Relaxed crystal structures

Ca2Al2Sn2O9 (Pbcn), relaxed in HSE06:
{"group": "Pbcn", "cell": {"a": 8.988, "b": 5.494, "c": 14.947}, "sites": [["Ca", "8d", 0.0674, 0.1364, 0.1463], ["Al", "8d", 0.1567, 0.3105, 0.5283], ["Sn", "8d", 0.1551, 0.3669, 0.8341], ["O", "4c", 0, 0.4742, 0.25], ["O", "8d", 0.0137, 0.2295, 0.925], ["O", "8d", 0.1616, 0.3091, 0.4095], ["O", "8d", 0.1683, 0.0364, 0.773], ["O", "8d", 0.2269, 0.4185, 0.0713]]}

Cd2Sn3O8 (P4332), relaxed in HSE06:
{"group": "P4_332", "cell": {"a": 9.063}, "sites": [["Cd", "8c", 0.0009, 0.0009, 0.0009], ["Sn", "12d", 0.125, 0.3729, 0.8771], ["O", "8c", 0.391, 0.391, 0.391], ["O", "24e", 0.0961, 0.144, 0.3999]]}

CdSnGeO5 (C2/c), relaxed in HSE06:
{"group": "C2/c", "cell": {"a": 6.93, "b": 8.891, "c": 7.394, "beta": 114.76}, "sites": [["Cd", "4e", 0, 0.1715, 0.25], ["Sn", "4b", 0, 0.5, 0], ["Ge", "4e", 0, 0.8248, 0.25], ["O", "4e", 0, 0.4139, 0.25], ["O", "8f", 0.1814, 0.0463, 0.9119], ["O", "8f", 0.3971, 0.2131, 0.3835]]}
